Relaxed structures: Fm-3m Cs2SnCl6(111) on P63/mmc MoTe2(0001)

1 cell of Cs2SnCl6(111) on 4 of MoTe2(0001), with [1-10] along [11-20]; the film is strained by −2.5% and −2.5% in the plane and +1.4% along its normal. The learned potential PET-MAD placed the film on the substrate, for up to three pairs of terminations. DFT then relaxed up to 6 Å on each side of the interface, with the rest of the substrate held and the rest of the film rigid, and the same atoms of each slab alone.

The interface (24 Cl, 8 Cs, 16 Mo, 4 Sn and 32 Te atoms), relaxed in r2SCAN+rVV10:
84
Lattice="7.0916 0 0 -3.5458 6.1415 0 0 0 64" pbc="T T F"
Te 1.768 1.024 7.357
Te 5.314 1.024 7.357
Te -0.005 4.094 7.357
Te 3.541 4.094 7.357
Mo -0.007 2.048 9.147
Mo 3.539 2.048 9.147
Mo -1.78 5.119 9.147
Mo 1.766 5.119 9.147
Te 1.767 1.024 10.941
Te 5.313 1.024 10.941
Te -0.006 4.094 10.941
Te 3.54 4.094 10.941
Te 0 2.047 14.419
Te 3.546 2.047 14.419
Te -1.773 5.118 14.419
Te 1.773 5.118 14.419
Mo 1.773 1.024 16.214
Mo 5.319 1.024 16.214
Mo 0 4.094 16.214
Mo 3.546 4.094 16.214
Te 0 2.047 18.009
Te 3.546 2.047 18.009
Te -1.773 5.118 18.009
Te 1.773 5.118 18.009
Te 1.773 1.024 21.538
Te 5.319 1.024 21.538
Te 0 4.094 21.538
Te 3.546 4.094 21.538
Mo 0 2.047 23.334
Mo 3.546 2.047 23.334
Mo -1.773 5.118 23.334
Mo 1.773 5.118 23.334
Te 1.773 1.024 25.129
Te 5.319 1.024 25.129
Te 0 4.094 25.129
Te 3.546 4.094 25.129
Te 0.003 2.033 28.612
Te 3.55 2.033 28.612
Te -1.769 5.103 28.612
Te 1.776 5.104 28.607
Mo 1.777 1.01 30.402
Mo 5.322 1.003 30.405
Mo 0.009 4.083 30.405
Mo 3.544 4.083 30.405
Te 0.001 2.034 32.192
Te 3.552 2.034 32.192
Te -1.769 5.1 32.191
Te 1.777 5.103 32.205
Cl 5.32 0.942 35.628
Cs 1.773 0.985 35.642
Cl 0.037 4.076 35.622
Cl 3.51 4.076 35.622
Sn 1.774 5.075 37.014
Cl 1.775 3.09 38.464
Cl 0.058 6.063 38.469
Cl 3.492 6.062 38.468
Cs 5.321 3.023 38.592
Cs 1.777 5.062 41.528
Cl -0.047 2.014 41.632
Cl 3.599 2.025 41.633
Cl -1.764 5.005 41.628
Sn 5.325 3.016 43.055
Cl 5.319 1.025 44.48
Cl -0.045 4.011 44.483
Cl 3.604 4.013 44.479
Cs 1.776 0.969 44.584
Cs 5.323 3.015 47.552
Cl 1.781 2.958 47.652
Cl -3.493 6.12 47.657
Cl -0.047 6.108 47.655
Sn 1.779 0.969 49.079
Cl 0.058 1.966 50.503
Cl 3.5 1.964 50.506
Cl -1.773 5.12 50.504
Cs 1.776 5.064 50.608
Cs 1.778 0.969 53.56
Cl 5.325 0.912 53.701
Cl 0.052 4.07 53.707
Cl 3.495 4.064 53.705
Sn 1.775 5.064 55.139
Cl 0.048 6.064 56.546
Cl 3.507 6.061 56.546
Cs 5.325 3.015 56.626
Cl 1.772 3.07 56.55

The strained slab of Fm-3m Cs2SnCl6(111) alone (24 Cl, 8 Cs and 4 Sn atoms), relaxed in r2SCAN+rVV10:
36
Lattice="7.0916 0 0 -3.5458 6.1415 0 0 0 34.56" pbc="T T F"
Cl 5.321 0.924 6.812
Cs 1.776 0.967 6.757
Cl 0.04 4.059 6.81
Cl 3.511 4.059 6.81
Sn 1.776 5.06 8.203
Cl 1.776 3.073 9.646
Cl 0.056 6.052 9.648
Cl 3.496 6.051 9.648
Cs 5.323 3.01 9.797
Cs 1.779 5.05 12.736
Cl -0.045 2.002 12.839
Cl 3.601 2.013 12.841
Cl -1.762 4.993 12.836
Sn 5.327 3.004 14.263
Cl 5.321 1.013 15.688
Cl -0.043 3.999 15.69
Cl 3.606 4.001 15.687
Cs 1.779 0.957 15.791
Cs 5.325 3.002 18.76
Cl 1.784 2.946 18.86
Cl -3.49 6.107 18.865
Cl -0.045 6.096 18.863
Sn 1.782 0.957 20.287
Cl 0.061 1.954 21.711
Cl 3.503 1.951 21.714
Cl -1.771 5.107 21.712
Cs 1.779 5.051 21.815
Cs 1.781 0.957 24.768
Cl 5.327 0.9 24.909
Cl 0.055 4.058 24.915
Cl 3.498 4.052 24.912
Sn 1.778 5.052 26.346
Cs 5.327 3.003 27.833
Cl 1.774 3.058 27.758
Cl 3.51 6.048 27.754
Cl 0.05 6.052 27.754
